Relaxed structures: Fm-3m Ag(110) on I41/amd NbBO4(110)

8 cells of Ag(110) on 4 of NbBO4(110), with [1-12] along [1-1-1]; the film is strained by +3.9% and −1.6% in the plane and −0.4% along its normal. The learned potential PET-MAD placed the film on the substrate, for up to three pairs of terminations. DFT then relaxed up to 6 Å on each side of the interface, with the rest of the substrate held and the rest of the film rigid, and the same atoms of each slab alone.

The interface (Ag64B32Nb32O128), relaxed in r2SCAN+rVV10:
256
Lattice="5.1801 0 0 1.2433 18.607 0 0 0 43.2" pbc="T T F"
O 3.9 1.044 7.035
O 4.199 3.604 7.025
O 1.621 5.696 7.035
O 1.92 8.256 7.025
O 4.521 10.347 7.035
O 4.821 12.908 7.025
O 2.242 14.999 7.035
O 2.542 17.56 7.025
B 4.041 2.324 7.779
B 1.762 6.976 7.779
B 4.662 11.628 7.779
B 2.383 16.279 7.779
Nb 2.589 0.001 8.003
Nb 5.49 4.652 8.003
Nb 3.211 9.304 8.003
Nb 6.112 13.956 8.003
O 2.803 2.059 8.642
O 0.524 6.711 8.642
O 3.425 11.363 8.642
O 1.146 16.015 8.642
O 5.266 2.601 8.658
O 2.986 7.253 8.658
O 5.887 11.905 8.658
O 3.608 16.556 8.658
O 1.191 0.373 9.359
O 1.706 4.284 9.366
O 4.091 5.024 9.359
O 4.607 8.935 9.366
O 1.812 9.676 9.359
O 2.328 13.587 9.366
O 4.713 14.328 9.359
O 5.229 18.239 9.366
Nb 1.45 2.327 10.117
Nb 4.351 6.979 10.117
Nb 2.071 11.631 10.117
Nb 4.972 16.283 10.117
B 5.18 0.001 10.152
B 2.9 4.652 10.152
B 5.801 9.304 10.152
B 3.522 13.956 10.152
O 5.029 1.22 10.924
O 3.057 3.431 10.919
O 2.75 5.872 10.924
O 0.777 8.082 10.919
O 5.651 10.524 10.924
O 3.678 12.734 10.919
O 3.372 15.175 10.924
O 1.399 17.386 10.919
O 2.434 1.226 11.535
O 0.468 3.427 11.536
O 5.335 5.878 11.535
O 3.369 8.079 11.536
O 3.056 10.529 11.535
O 1.09 12.73 11.536
O 5.956 15.181 11.535
O 3.991 17.382 11.536
B 2.59 0 12.321
Nb 4.04 2.326 12.321
B 0.311 4.652 12.321
Nb 1.761 6.978 12.321
B 3.212 9.303 12.321
Nb 4.662 11.629 12.321
B 0.932 13.955 12.321
Nb 2.383 16.281 12.321
O 3.764 0.397 13.106
O 4.317 4.254 13.106
O 1.485 5.049 13.106
O 2.038 8.906 13.106
O 4.386 9.701 13.106
O 4.939 13.558 13.106
O 2.106 14.353 13.106
O 2.66 18.209 13.106
O 0.277 1.928 13.733
O 2.624 2.723 13.733
O 3.178 6.58 13.733
O 5.525 7.375 13.733
O 0.898 11.232 13.733
O 3.246 12.027 13.733
O 3.799 15.884 13.733
O 6.147 16.679 13.733
Nb 0 0 14.518
B 1.45 2.326 14.518
Nb 2.901 4.652 14.518
B 4.351 6.978 14.518
Nb 0.622 9.303 14.518
B 2.072 11.629 14.518
Nb 3.522 13.955 14.518
B 4.973 16.281 14.518
O 1.61 1.097 15.304
O 1.291 3.555 15.304
O 4.511 5.749 15.304
O 4.192 8.207 15.304
O 2.232 10.4 15.304
O 1.912 12.858 15.304
O 5.133 15.052 15.304
O 4.813 17.51 15.304
O 4.2 1.097 15.93
O 3.881 3.555 15.93
O 1.921 5.749 15.93
O 1.602 8.207 15.93
O 4.822 10.4 15.93
O 4.503 12.858 15.93
O 2.542 15.052 15.93
O 2.223 17.51 15.93
Nb 2.59 0 16.716
B 4.04 2.326 16.716
Nb 0.311 4.652 16.716
B 1.761 6.978 16.716
Nb 3.212 9.303 16.716
B 4.662 11.629 16.716
Nb 0.932 13.955 16.716
B 2.383 16.281 16.716
O 2.867 1.928 17.502
O 5.214 2.723 17.502
O 0.587 6.58 17.502
O 2.935 7.375 17.502
O 3.488 11.232 17.502
O 5.836 12.027 17.502
O 1.209 15.884 17.502
O 3.557 16.679 17.502
O 1.174 0.397 18.128
O 1.727 4.254 18.128
O 4.075 5.049 18.128
O 4.628 8.906 18.128
O 1.795 9.701 18.128
O 2.349 13.558 18.128
O 4.696 14.353 18.128
O 5.25 18.209 18.128
B 0 0 18.914
Nb 1.45 2.326 18.914
B 2.901 4.652 18.914
Nb 4.351 6.978 18.914
B 0.622 9.303 18.914
Nb 2.072 11.629 18.914
B 3.522 13.955 18.914
Nb 4.973 16.281 18.914
O 5.031 1.224 19.707
O 3.055 3.425 19.706
O 2.746 5.879 19.706
O 0.771 8.08 19.707
O 5.646 10.528 19.707
O 3.676 12.729 19.706
O 3.369 15.181 19.706
O 1.399 17.383 19.707
O 2.442 1.221 20.342
O 0.471 3.425 20.337
O 5.331 5.878 20.337
O 3.36 8.082 20.341
O 3.051 10.529 20.342
O 1.09 12.73 20.34
O 5.955 15.181 20.341
O 3.994 17.381 20.343
Nb 4.047 2.316 21.113
B 0.311 4.652 21.09
Nb 1.755 6.987 21.112
B 3.2 9.307 21.109
Nb 4.662 11.631 21.121
B 0.932 13.955 21.107
Nb 2.383 16.28 21.122
B 3.845 18.604 21.11
O 3.786 0.388 21.91
O 4.31 4.26 21.891
O 1.493 5.044 21.891
O 2.017 8.916 21.909
O 4.389 9.689 21.906
O 4.929 13.566 21.903
O 2.116 14.344 21.902
O 2.657 18.221 21.908
O 0.23 2.007 22.626
O 2.676 2.648 22.591
O 3.126 6.657 22.592
O 5.572 7.297 22.625
O 0.842 11.312 22.612
O 3.298 11.939 22.602
O 3.748 15.971 22.602
O 6.204 16.599 22.614
Nb 2.901 4.652 23.212
Nb 0.026 0.001 23.265
Nb 5.777 9.303 23.262
Nb 3.522 13.955 23.256
B 1.466 2.314 23.423
B 4.336 6.99 23.423
B 2.076 11.644 23.432
B 4.97 16.267 23.433
O 1.444 1.074 24.213
O 1.53 3.614 24.185
O 4.273 5.691 24.186
O 4.361 8.232 24.212
O 2.015 10.351 24.2
O 2.141 12.902 24.202
O 4.903 15.008 24.203
O 5.028 17.558 24.199
Ag 2.886 1.146 26.21
Ag 2.93 8.189 26.213
Ag 4.443 12.805 26.245
Ag 2.619 15.14 26.244
Ag 1.053 10.511 26.289
Ag 6.004 17.431 26.285
Ag 1.159 3.515 26.394
Ag 4.656 5.82 26.393
Ag 0.296 1.167 27.603
Ag 3.754 3.465 27.621
Ag 2.061 5.87 27.622
Ag 5.518 8.168 27.605
Ag 3.692 10.496 27.61
Ag 1.857 12.825 27.614
Ag 5.204 15.119 27.615
Ag 3.365 17.449 27.609
Ag 2.922 1.166 29.032
Ag 2.892 8.172 29.033
Ag 1.19 3.511 29.093
Ag 4.623 5.826 29.093
Ag 1.091 10.491 29.062
Ag 4.436 12.809 29.066
Ag 2.623 15.136 29.066
Ag 5.965 17.454 29.061
Ag 0.376 1.176 30.488
Ag 3.786 3.494 30.498
Ag 2.027 5.843 30.498
Ag 5.438 8.162 30.489
Ag 3.646 10.483 30.494
Ag 1.839 12.812 30.488
Ag 5.219 15.134 30.488
Ag 3.411 17.462 30.493
Ag 2.998 1.18 31.905
Ag 1.211 3.506 31.905
Ag 4.604 5.832 31.905
Ag 2.817 8.158 31.905
Ag 1.03 10.483 31.905
Ag 4.422 12.809 31.905
Ag 2.635 15.135 31.905
Ag 6.028 17.461 31.905
Ag 0.41 1.177 33.318
Ag 3.803 3.503 33.318
Ag 2.016 5.829 33.318
Ag 5.409 8.155 33.318
Ag 3.622 10.481 33.318
Ag 1.835 12.807 33.318
Ag 5.228 15.132 33.318
Ag 3.441 17.458 33.318
Ag 2.999 1.176 34.812
Ag 1.212 3.502 34.812
Ag 4.605 5.828 34.812
Ag 2.817 8.154 34.812
Ag 1.03 10.48 34.812
Ag 4.423 12.806 34.812
Ag 2.636 15.132 34.812
Ag 6.029 17.457 34.812
Ag 0.406 1.177 36.119
Ag 3.799 3.503 36.119
Ag 2.012 5.829 36.119
Ag 5.405 8.154 36.119
Ag 3.618 10.48 36.119
Ag 1.831 12.806 36.119
Ag 5.224 15.132 36.119
Ag 3.436 17.458 36.119

The strained slab of Fm-3m Ag(110) alone (Ag64), relaxed in r2SCAN+rVV10:
64
Lattice="5.1801 0 0 1.2433 18.607 0 0 0 23.04" pbc="T T F"
Ag 2.998 1.179 6.585
Ag 1.208 3.504 6.585
Ag 4.602 5.832 6.585
Ag 2.814 8.157 6.585
Ag 1.027 10.482 6.585
Ag 4.42 12.809 6.586
Ag 2.633 15.135 6.586
Ag 6.023 17.459 6.586
Ag 0.411 1.178 7.892
Ag 3.801 3.505 7.89
Ag 2.014 5.829 7.89
Ag 5.407 8.155 7.893
Ag 3.62 10.482 7.889
Ag 1.832 12.807 7.89
Ag 5.223 15.134 7.892
Ag 3.436 17.461 7.89
Ag 2.999 1.179 9.39
Ag 1.216 3.505 9.391
Ag 4.608 5.83 9.392
Ag 2.818 8.156 9.39
Ag 1.03 10.484 9.391
Ag 4.419 12.809 9.391
Ag 2.634 15.136 9.392
Ag 6.03 17.462 9.391
Ag 0.411 1.178 10.798
Ag 3.81 3.503 10.797
Ag 2.017 5.83 10.797
Ag 5.409 8.158 10.797
Ag 3.622 10.484 10.797
Ag 1.83 12.81 10.797
Ag 5.223 15.135 10.797
Ag 3.439 17.462 10.797
Ag 2.997 1.181 12.242
Ag 1.21 3.507 12.242
Ag 4.603 5.833 12.242
Ag 2.816 8.159 12.242
Ag 1.029 10.485 12.242
Ag 4.422 12.811 12.242
Ag 2.635 15.136 12.242
Ag 6.027 17.462 12.242
Ag 0.409 1.179 13.655
Ag 3.802 3.504 13.655
Ag 2.015 5.83 13.655
Ag 5.408 8.156 13.655
Ag 3.621 10.482 13.655
Ag 1.834 12.808 13.655
Ag 5.227 15.134 13.655
Ag 3.44 17.46 13.655
Ag 2.998 1.178 15.149
Ag 1.211 3.504 15.149
Ag 4.604 5.829 15.149
Ag 2.816 8.155 15.149
Ag 1.029 10.481 15.149
Ag 4.422 12.807 15.149
Ag 2.635 15.133 15.149
Ag 6.028 17.459 15.149
Ag 0.405 1.178 16.455
Ag 3.798 3.504 16.455
Ag 2.011 5.83 16.455
Ag 5.404 8.156 16.455
Ag 3.617 10.482 16.455
Ag 1.83 12.808 16.455
Ag 5.223 15.133 16.455
Ag 3.436 17.459 16.455
